Relaxed structures from a DFT study of V on Pt's site at the intrinsic stacking fault on (111) in Pt (Fm-3m)

They can include metastable forms and reference structures, such as a clean host or a free molecule. Learned potentials proposed many of the starting structures, and made any amorphous part.

A guest at one site (Pt131V, net moment 2.4 μB), relaxed in r2SCAN:
132
Lattice="8.3613 -4.8274 0 0 9.6548 0 0 0 25.1164" pbc="T T T"
Pt 2.787 0.035 0.02
Pt 1.424 2.396 0.02
Pt 4.15 2.396 0.02
Pt 5.574 -3.218 2.238
Pt 1.42 -0.76 2.238
Pt 4.155 -0.76 2.238
Pt 6.968 -0.805 2.238
Pt 0.052 1.609 2.238
V 2.787 1.609 2.239
Pt 5.522 1.609 2.238
Pt 1.419 3.978 2.238
Pt 4.155 3.978 2.238
Pt 6.968 4.023 2.238
Pt 0 6.437 2.238
Pt 2.787 6.436 2.238
Pt 6.988 -4.004 4.504
Pt 5.547 -1.601 4.504
Pt 8.334 -1.593 4.515
Pt 1.424 0.822 4.456
Pt 4.15 0.822 4.456
Pt 6.947 0.824 4.504
Pt 2.787 3.183 4.456
Pt 5.601 3.234 4.515
Pt 1.387 5.605 4.504
Pt 4.187 5.605 4.504
Pt 2.787 8.014 4.515
Pt 0.027 8.054 4.504
Pt 6.959 -2.406 6.788
Pt 0.006 0.004 6.777
Pt 2.787 -0.002 6.753
Pt 5.568 0.004 6.777
Pt 8.351 0.004 6.788
Pt 1.392 2.415 6.753
Pt 4.182 2.415 6.753
Pt 6.976 2.421 6.788
Pt 2.787 4.82 6.777
Pt 5.585 4.831 6.788
Pt 1.396 7.23 6.788
Pt 4.179 7.23 6.788
Pt 1.394 -0.801 9.044
Pt 4.18 -0.801 9.044
Pt 0.003 1.608 9.044
Pt 2.787 1.609 9.029
Pt 5.571 1.608 9.044
Pt 1.396 4.021 9.044
Pt 4.178 4.021 9.044
Pt 5.574 -3.218 9.056
Pt 6.971 -0.806 9.062
Pt 6.965 4.021 9.062
Pt 0 6.437 9.056
Pt 2.787 6.44 9.062
Pt 1.393 0.804 11.347
Pt 4.181 0.804 11.347
Pt 2.787 3.219 11.347
Pt 2.787 -1.604 11.352
Pt 5.577 -1.609 11.355
Pt 6.969 0.802 11.355
Pt 0.004 3.216 11.352
Pt 5.57 3.216 11.352
Pt 8.359 3.218 11.355
Pt 1.395 5.634 11.355
Pt 4.179 5.634 11.355
Pt 6.966 5.63 11.355
Pt 5.574 -3.218 13.685
Pt 1.395 -0.804 13.684
Pt 4.179 -0.804 13.684
Pt 6.966 -0.804 13.685
Pt 0.001 1.61 13.684
Pt 2.787 1.609 13.684
Pt 5.573 1.61 13.684
Pt 1.393 4.021 13.684
Pt 4.181 4.021 13.684
Pt 6.97 4.024 13.685
Pt 0 6.437 13.685
Pt 2.787 6.434 13.685
Pt 6.969 -4.022 15.984
Pt 2.787 -1.609 15.985
Pt 5.573 -1.608 15.984
Pt 1.395 0.805 15.99
Pt 4.18 0.805 15.99
Pt 6.967 0.805 15.984
Pt 0 3.218 15.985
Pt 2.787 3.217 15.99
Pt 5.574 3.218 15.985
Pt 1.394 5.631 15.984
Pt 4.181 5.631 15.984
Pt 0.001 8.046 15.984
Pt 4.181 -2.412 18.251
Pt 6.969 -2.415 18.251
Pt 0.002 0.001 18.254
Pt 2.787 0.002 18.262
Pt 5.572 0.001 18.254
Pt 1.395 2.413 18.262
Pt 4.179 2.413 18.262
Pt 6.967 2.412 18.251
Pt 0.002 4.827 18.251
Pt 2.787 4.825 18.254
Pt 5.572 4.827 18.251
Pt 1.393 7.243 18.251
Pt 5.574 -3.218 20.523
Pt 1.396 -0.803 20.535
Pt 4.178 -0.803 20.535
Pt 6.964 -0.802 20.517
Pt 0.003 1.611 20.535
Pt 5.571 1.611 20.535
Pt 1.394 4.02 20.535
Pt 4.181 4.02 20.535
Pt 6.972 4.025 20.517
Pt 0 6.437 20.523
Pt 2.787 6.432 20.517
Pt 2.787 1.609 20.552
Pt 2.787 -1.604 22.812
Pt 5.583 -1.612 22.802
Pt 1.392 0.803 22.836
Pt 4.183 0.803 22.836
Pt 6.975 0.798 22.802
Pt 0.004 3.216 22.812
Pt 2.787 3.22 22.836
Pt 5.57 3.216 22.812
Pt 8.352 3.215 22.802
Pt 1.395 5.641 22.802
Pt 4.179 5.641 22.802
Pt 6.96 5.626 22.802
Pt 4.187 -2.387 25.089
Pt 6.988 -2.433 25.089
Pt 5.601 -0.016 25.079
Pt 6.947 2.395 25.089
Pt 0.027 4.819 25.089
Pt 5.548 4.819 25.089
Pt 8.334 4.812 25.079
Pt 2.787 4.859 25.079
Pt 1.387 7.268 25.089

A guest at one site (Pt131V), relaxed in r2SCAN:
132
Lattice="8.3613 -4.8274 0 0 9.6548 0 0 0 25.1164" pbc="T T T"
Pt 5.576 -3.219 2.238
Pt 4.177 -0.803 2.241
Pt 6.969 -0.806 2.238
Pt 5.572 1.608 2.238
Pt 1.394 4.019 2.241
Pt 4.179 4.022 2.238
Pt 6.971 4.025 2.241
Pt 0 6.439 2.238
Pt 2.787 6.439 2.238
Pt 1.394 -0.802 2.254
Pt 0.002 1.608 2.254
Pt 2.785 1.608 2.254
Pt 6.971 -4.022 4.532
Pt 2.785 -1.607 4.532
Pt 5.571 -1.607 4.508
Pt 4.177 0.805 4.532
Pt 6.968 0.805 4.511
Pt 0.001 3.215 4.532
Pt 2.786 3.215 4.532
Pt 5.577 3.22 4.508
Pt 1.394 5.628 4.508
Pt 4.181 5.632 4.511
Pt 0.002 8.048 4.532
Pt 1.394 0.805 4.556
Pt 4.194 -2.416 6.788
Pt 6.98 -2.421 6.805
Pt 2.788 -0.001 6.838
Pt 5.583 -0.01 6.788
Pt 1.394 2.415 6.838
Pt 4.169 2.407 6.805
Pt 6.955 2.411 6.788
Pt 0.004 4.84 6.788
Pt 2.783 4.84 6.788
Pt 5.565 4.817 6.788
Pt 8.36 4.827 6.838
Pt 1.394 7.255 6.805
Pt 1.394 -0.767 9.143
Pt 4.21 -0.821 9.063
Pt 6.995 -0.813 9.061
Pt 0.033 1.59 9.143
Pt 2.755 1.59 9.143
Pt 5.553 1.59 9.061
Pt 8.355 1.637 9.061
Pt 4.153 4.014 9.061
Pt 6.939 4.006 9.063
Pt 1.394 4.056 9.063
Pt 5.595 6.417 9.061
Pt 2.794 6.465 9.061
Pt 5.588 -1.617 11.349
Pt 6.968 0.805 11.339
Pt 5.561 3.21 11.349
Pt 1.394 5.648 11.349
Pt 4.181 5.632 11.339
Pt 7.02 -4.034 11.36
Pt 2.77 -1.558 11.36
V 1.394 0.805 11.374
Pt 4.128 0.794 11.36
Pt 0.036 3.178 11.36
Pt 2.751 3.178 11.36
Pt 0.017 8.097 11.36
Pt 1.394 -0.787 13.615
Pt 0.016 1.6 13.615
Pt 2.772 1.6 13.615
Pt 4.197 -0.814 13.681
Pt 6.977 -0.804 13.671
Pt 5.57 1.601 13.671
Pt 8.357 1.617 13.671
Pt 1.394 4.041 13.681
Pt 4.171 4.023 13.671
Pt 6.952 4.014 13.681
Pt 2.792 6.445 13.671
Pt 5.579 6.428 13.671
Pt 1.394 0.805 15.949
Pt 6.973 -4.021 15.966
Pt 2.783 -1.605 15.966
Pt 5.574 -1.609 15.977
Pt 4.175 0.806 15.966
Pt 6.968 0.805 15.977
Pt 0.001 3.213 15.966
Pt 2.786 3.213 15.966
Pt 5.575 3.219 15.977
Pt 1.394 5.631 15.977
Pt 4.181 5.632 15.977
Pt 0.004 8.05 15.966
Pt 4.182 -2.414 18.248
Pt 6.969 -2.415 18.238
Pt 0 0 18.235
Pt 2.787 0 18.235
Pt 5.575 -0.001 18.248
Pt 1.394 2.414 18.235
Pt 4.179 2.413 18.238
Pt 6.966 2.413 18.248
Pt 0 4.829 18.248
Pt 2.787 4.829 18.248
Pt 5.573 4.827 18.248
Pt 1.394 7.243 18.238
Pt 5.577 -3.219 20.521
Pt 1.394 -0.803 20.515
Pt 4.181 -0.805 20.519
Pt 6.97 -0.806 20.521
Pt 0.002 1.608 20.515
Pt 2.785 1.608 20.515
Pt 5.571 1.608 20.521
Pt 1.394 4.023 20.519
Pt 4.178 4.021 20.521
Pt 6.968 4.023 20.519
Pt 0 6.439 20.521
Pt 2.787 6.439 20.521
Pt 6.969 -4.023 22.8
Pt 2.787 -1.607 22.8
Pt 5.575 -1.609 22.798
Pt 1.394 0.805 22.804
Pt 4.179 0.804 22.8
Pt 6.968 0.805 22.798
Pt 0.001 3.217 22.8
Pt 2.786 3.217 22.8
Pt 5.574 3.218 22.798
Pt 1.394 5.633 22.798
Pt 4.181 5.632 22.798
Pt 0 8.047 22.8
Pt 4.181 -2.414 25.077
Pt 6.969 -2.414 25.079
Pt 0 0 25.085
Pt 2.787 0 25.085
Pt 5.574 0 25.077
Pt 1.394 2.414 25.085
Pt 4.18 2.413 25.079
Pt 6.968 2.414 25.077
Pt 0 4.828 25.077
Pt 2.787 4.828 25.077
Pt 5.574 4.827 25.077
Pt 1.394 7.242 25.079

A guest at one site (Pt131V, net moment 2.4 μB), relaxed in r2SCAN:
132
Lattice="8.3613 -4.8274 0 0 9.6548 0 0 0 25.1164" pbc="T T T"
Pt 5.574 -3.218 2.237
Pt 6.964 -0.802 2.23
Pt 6.972 4.025 2.23
Pt 0 6.437 2.237
Pt 2.787 6.432 2.23
Pt 1.396 -0.803 2.25
Pt 4.178 -0.803 2.25
Pt 0.003 1.61 2.25
Pt 2.787 1.609 2.271
Pt 5.572 1.61 2.25
Pt 1.394 4.02 2.25
Pt 4.18 4.02 2.25
Pt 2.787 -1.602 4.526
Pt 5.585 -1.612 4.516
Pt 6.976 0.797 4.516
Pt 0.006 3.215 4.526
Pt 5.568 3.215 4.526
Pt 8.351 3.215 4.516
Pt 1.396 5.643 4.516
Pt 4.178 5.643 4.516
Pt 6.96 5.624 4.516
Pt 1.392 0.804 4.555
Pt 4.182 0.804 4.555
Pt 2.787 3.22 4.555
Pt 4.186 -2.383 6.797
Pt 6.992 -2.434 6.797
Pt 5.602 -0.016 6.791
Pt 6.944 2.393 6.797
Pt 0.03 4.817 6.797
Pt 5.544 4.817 6.797
Pt 8.334 4.812 6.791
Pt 2.787 4.859 6.791
Pt 1.388 7.272 6.797
Pt 2.787 0.038 6.855
Pt 1.427 2.395 6.855
Pt 4.148 2.395 6.855
Pt 5.574 -3.218 9.043
Pt 6.977 -0.81 9.05
Pt 6.958 4.017 9.05
Pt 0 6.437 9.043
Pt 2.787 6.448 9.05
Pt 1.415 -0.758 9.06
Pt 4.159 -0.758 9.06
Pt 0.052 1.604 9.06
V 2.787 1.609 9.092
Pt 5.523 1.604 9.06
Pt 1.423 3.981 9.06
Pt 4.151 3.981 9.06
Pt 6.98 -4.008 11.335
Pt 5.555 -1.606 11.335
Pt 1.41 0.814 11.31
Pt 4.164 0.814 11.31
Pt 6.956 0.819 11.335
Pt 2.787 3.199 11.31
Pt 1.387 5.614 11.335
Pt 4.187 5.614 11.335
Pt 0.019 8.049 11.335
Pt 8.341 -1.597 11.357
Pt 5.595 3.23 11.357
Pt 2.787 8.022 11.357
Pt 5.574 -3.218 13.669
Pt 1.393 -0.805 13.676
Pt 4.181 -0.805 13.676
Pt 6.967 -0.804 13.675
Pt 0 1.608 13.676
Pt 2.787 1.609 13.665
Pt 5.575 1.608 13.676
Pt 1.394 4.024 13.676
Pt 4.18 4.024 13.676
Pt 6.968 4.023 13.675
Pt 0 6.437 13.669
Pt 2.787 6.436 13.675
Pt 6.969 -4.023 15.976
Pt 2.787 -1.609 15.98
Pt 5.574 -1.608 15.976
Pt 1.395 0.805 15.975
Pt 4.179 0.805 15.975
Pt 6.967 0.805 15.976
Pt 0 3.218 15.98
Pt 2.787 3.217 15.975
Pt 5.574 3.218 15.98
Pt 1.394 5.631 15.976
Pt 4.18 5.631 15.976
Pt 0 8.046 15.976
Pt 4.181 -2.414 18.246
Pt 6.968 -2.414 18.246
Pt 0 0 18.248
Pt 2.787 0.001 18.247
Pt 5.575 0 18.248
Pt 1.394 2.413 18.247
Pt 4.18 2.413 18.247
Pt 6.968 2.414 18.246
Pt 0 4.828 18.246
Pt 2.787 4.828 18.248
Pt 5.574 4.828 18.246
Pt 1.393 7.241 18.246
Pt 5.574 -3.218 20.518
Pt 1.393 -0.803 20.523
Pt 4.181 -0.803 20.523
Pt 6.969 -0.805 20.521
Pt 0.001 1.608 20.523
Pt 2.787 1.609 20.527
Pt 5.573 1.608 20.523
Pt 1.395 4.023 20.523
Pt 4.18 4.023 20.523
Pt 6.966 4.022 20.521
Pt 0 6.437 20.518
Pt 2.787 6.438 20.521
Pt 6.967 -4.023 22.799
Pt 2.787 -1.608 22.801
Pt 5.575 -1.609 22.799
Pt 1.393 0.805 22.808
Pt 4.181 0.805 22.808
Pt 6.968 0.804 22.799
Pt 0.001 3.218 22.801
Pt 2.787 3.218 22.808
Pt 5.573 3.218 22.801
Pt 1.394 5.633 22.799
Pt 4.18 5.633 22.799
Pt -0.001 8.046 22.799
Pt 4.181 -2.412 25.077
Pt 6.969 -2.415 25.077
Pt 0.002 0.001 25.08
Pt 2.787 0.002 25.09
Pt 5.572 0.001 25.08
Pt 1.395 2.413 25.09
Pt 4.179 2.413 25.09
Pt 6.966 2.412 25.077
Pt 0.002 4.827 25.077
Pt 2.787 4.825 25.08
Pt 5.572 4.827 25.077
Pt 1.393 7.243 25.077

A guest at one site (Pt131V, net moment 2.3 μB), relaxed in r2SCAN:
132
Lattice="8.3613 -4.8274 0 0 9.6548 0 0 0 25.1164" pbc="T T T"
Pt 5.577 -3.22 2.249
Pt 4.188 -0.81 2.24
Pt 6.969 -0.795 2.24
Pt 2.784 1.607 2.249
Pt 5.566 1.606 2.24
Pt 1.392 4.032 2.24
Pt 4.173 4.017 2.24
Pt 0 6.44 2.249
Pt 2.796 6.433 2.24
Pt 1.395 -0.806 2.273
Pt 0 1.611 2.273
Pt 6.966 4.022 2.273
Pt 2.813 -1.624 4.517
Pt 5.6 -1.617 4.528
Pt 4.16 0.786 4.528
Pt 6.962 0.831 4.528
Pt 0 3.248 4.517
Pt 2.761 3.21 4.528
Pt 5.548 3.203 4.517
Pt 4.201 5.614 4.528
Pt 1.399 5.659 4.528
Pt 6.999 -4.041 4.573
Pt 1.363 0.787 4.573
Pt 0 8.081 4.573
Pt 6.995 -2.459 6.789
Pt 4.181 -2.414 6.788
V 0 0 6.798
Pt 2.734 0 6.789
Pt 5.574 0 6.79
Pt 1.367 2.368 6.789
Pt 4.18 2.413 6.788
Pt 6.994 2.46 6.789
Pt 0 4.828 6.788
Pt 2.787 4.827 6.79
Pt 5.627 4.827 6.789
Pt 1.367 7.287 6.789
Pt 1.363 -0.787 9.001
Pt 4.161 -0.787 9.044
Pt 6.962 -0.83 9.044
Pt 0 1.574 9.001
Pt 5.599 1.617 9.044
Pt 1.399 3.997 9.044
Pt 4.2 4.04 9.044
Pt 6.998 4.04 9.001
Pt 2.762 6.445 9.044
Pt 5.549 -3.204 9.054
Pt 2.812 1.624 9.054
Pt 0 6.407 9.054
Pt 6.968 -4.023 11.321
Pt 2.8 -1.616 11.344
Pt 1.394 0.805 11.321
Pt 0 3.233 11.344
Pt 5.561 3.211 11.344
Pt 0 8.046 11.321
Pt 5.579 -1.608 11.354
Pt 4.179 0.8 11.354
Pt 6.964 0.808 11.354
Pt 2.782 3.22 11.354
Pt 1.397 5.635 11.354
Pt 4.182 5.627 11.354
Pt 5.578 -3.221 13.676
Pt 1.393 -0.804 13.665
Pt 4.182 -0.806 13.686
Pt 6.968 -0.803 13.686
Pt 0 1.608 13.665
Pt 2.783 1.607 13.676
Pt 5.572 1.609 13.686
Pt 1.393 4.025 13.686
Pt 4.179 4.021 13.686
Pt 6.969 4.023 13.665
Pt 0 6.441 13.676
Pt 2.789 6.436 13.686
Pt 6.969 -4.023 15.975
Pt 2.783 -1.607 15.98
Pt 5.572 -1.61 15.983
Pt 1.393 0.804 15.975
Pt 4.181 0.807 15.983
Pt 6.97 0.803 15.983
Pt 0 3.213 15.98
Pt 2.789 3.217 15.983
Pt 5.579 3.221 15.98
Pt 1.392 5.63 15.983
Pt 4.18 5.634 15.983
Pt 0 8.047 15.975
Pt 6.968 -2.415 18.25
Pt 0 0 18.25
Pt 2.786 0 18.25
Pt 1.393 2.412 18.25
Pt 6.969 2.415 18.25
Pt 5.576 4.828 18.25
Pt 1.393 7.242 18.25
Pt 4.18 -2.413 18.25
Pt 5.574 0 18.25
Pt 4.181 2.414 18.25
Pt 0 4.827 18.25
Pt 2.787 4.827 18.25
Pt 5.575 -3.219 20.524
Pt 1.393 -0.804 20.529
Pt 4.18 -0.805 20.523
Pt 6.968 -0.805 20.523
Pt 0 1.609 20.529
Pt 2.787 1.609 20.524
Pt 5.574 1.609 20.523
Pt 1.393 4.023 20.523
Pt 4.181 4.023 20.523
Pt 6.968 4.023 20.529
Pt 0 6.437 20.524
Pt 2.787 6.437 20.523
Pt 6.969 -4.023 22.811
Pt 2.785 -1.608 22.804
Pt 5.575 -1.609 22.801
Pt 1.393 0.804 22.811
Pt 4.18 0.804 22.801
Pt 6.967 0.806 22.801
Pt 0 3.216 22.804
Pt 2.786 3.218 22.801
Pt 5.576 3.219 22.804
Pt 1.394 5.633 22.801
Pt 4.182 5.631 22.801
Pt 0 8.047 22.811
Pt 4.177 -2.412 25.071
Pt 6.968 -2.417 25.089
Pt 0 0 25.105
Pt 2.784 0.002 25.089
Pt 5.574 0 25.077
Pt 1.394 2.411 25.089
Pt 4.184 2.416 25.071
Pt 6.97 2.415 25.089
Pt 0 4.823 25.071
Pt 2.787 4.827 25.077
Pt 5.577 4.829 25.089
Pt 1.391 7.243 25.089

A guest at one site (Pt131V, net moment 2.4 μB), relaxed in r2SCAN:
132
Lattice="8.3613 -4.8274 0 0 9.6548 0 0 0 25.1164" pbc="T T T"
Pt 5.548 -3.203 2.237
Pt 1.363 -0.787 2.18
Pt 4.161 -0.786 2.227
Pt 6.962 -0.831 2.227
Pt 0 1.574 2.18
Pt 2.813 1.624 2.237
Pt 5.6 1.617 2.227
Pt 1.399 3.996 2.227
Pt 4.201 4.041 2.227
Pt 6.998 4.04 2.18
Pt 0 6.406 2.237
Pt 2.761 6.445 2.227
Pt 6.966 -4.022 4.482
Pt 2.782 -1.606 4.505
Pt 5.565 -1.606 4.514
Pt 1.395 0.806 4.482
Pt 4.188 0.811 4.514
Pt 6.97 0.795 4.514
Pt 0 3.213 4.505
Pt 2.796 3.222 4.514
Pt 5.579 3.221 4.505
Pt 1.392 5.622 4.514
Pt 4.173 5.638 4.514
Pt 0 8.044 4.482
Pt 4.184 -2.416 6.795
Pt 6.97 -2.415 6.777
Pt 0 0 6.761
Pt 2.784 -0.001 6.777
Pt 5.574 0 6.789
Pt 1.391 2.412 6.777
Pt 4.177 2.412 6.795
Pt 6.968 2.417 6.777
Pt 0 4.832 6.795
Pt 2.787 4.827 6.789
Pt 5.577 4.826 6.777
Pt 1.393 7.244 6.777
Pt 1.392 -0.804 9.046
Pt 0 1.607 9.046
Pt 6.969 4.024 9.046
Pt 5.577 -3.22 9.052
Pt 4.179 -0.804 9.055
Pt 6.968 -0.806 9.055
Pt 2.784 1.607 9.052
Pt 5.575 1.61 9.055
Pt 1.394 4.021 9.055
Pt 4.182 4.024 9.055
Pt 0 6.44 9.052
Pt 2.786 6.437 9.055
Pt 6.968 -4.023 11.351
Pt 2.788 -1.61 11.356
Pt 5.575 -1.609 11.354
Pt 1.393 0.804 11.351
Pt 4.18 0.804 11.354
Pt 6.967 0.806 11.354
Pt 0 3.219 11.356
Pt 2.786 3.218 11.354
Pt 5.573 3.218 11.356
Pt 1.394 5.633 11.354
Pt 4.181 5.631 11.354
Pt 0 8.046 11.351
Pt 5.573 -3.218 13.684
Pt 1.393 -0.804 13.689
Pt 4.18 -0.804 13.686
Pt 6.967 -0.806 13.686
Pt 0 1.608 13.689
Pt 2.788 1.61 13.684
Pt 5.575 1.609 13.686
Pt 1.394 4.022 13.686
Pt 4.181 4.024 13.686
Pt 6.968 4.023 13.689
Pt 0 6.435 13.684
Pt 2.786 6.437 13.686
Pt 6.969 -4.024 15.994
Pt 2.784 -1.607 15.987
Pt 5.575 -1.61 15.985
Pt 1.392 0.804 15.994
Pt 4.179 0.804 15.985
Pt 6.968 0.806 15.985
Pt 0 3.215 15.987
Pt 2.786 3.218 15.985
Pt 5.577 3.22 15.987
Pt 1.394 5.633 15.985
Pt 4.182 5.631 15.985
Pt 0 8.047 15.994
Pt 4.177 -2.412 18.245
Pt 4.184 2.416 18.245
Pt 0 4.823 18.245
Pt 6.968 -2.417 18.262
Pt 0 0 18.279
Pt 2.784 0.001 18.262
Pt 5.574 0 18.251
Pt 1.393 2.411 18.262
Pt 6.97 2.415 18.262
Pt 2.787 4.827 18.251
Pt 5.577 4.829 18.262
Pt 1.391 7.243 18.262
Pt 5.579 -3.221 20.535
Pt 4.188 -0.811 20.525
Pt 6.97 -0.795 20.525
Pt 2.782 1.606 20.535
Pt 5.565 1.606 20.525
Pt 1.392 4.032 20.525
Pt 4.173 4.016 20.525
Pt 0 6.442 20.535
Pt 2.796 6.433 20.525
Pt 1.395 -0.806 20.558
Pt 0 1.611 20.558
Pt 6.966 4.022 20.558
Pt 2.813 -1.624 22.802
Pt 5.6 -1.617 22.813
Pt 4.161 0.786 22.813
Pt 6.962 0.831 22.813
Pt 0 3.248 22.802
Pt 2.761 3.21 22.813
Pt 5.548 3.203 22.802
Pt 4.201 5.614 22.813
Pt 1.399 5.658 22.813
Pt 6.998 -4.04 22.86
Pt 1.363 0.787 22.86
Pt 0 8.081 22.86
Pt 6.994 -2.459 25.078
Pt 4.181 -2.414 25.078
V 0 0 25.078
Pt 2.735 0 25.078
Pt 5.574 0 25.078
Pt 1.368 2.369 25.078
Pt 4.181 2.414 25.078
Pt 6.994 2.459 25.078
Pt 0 4.827 25.078
Pt 2.787 4.827 25.078
Pt 5.626 4.827 25.078
Pt 1.368 7.286 25.078
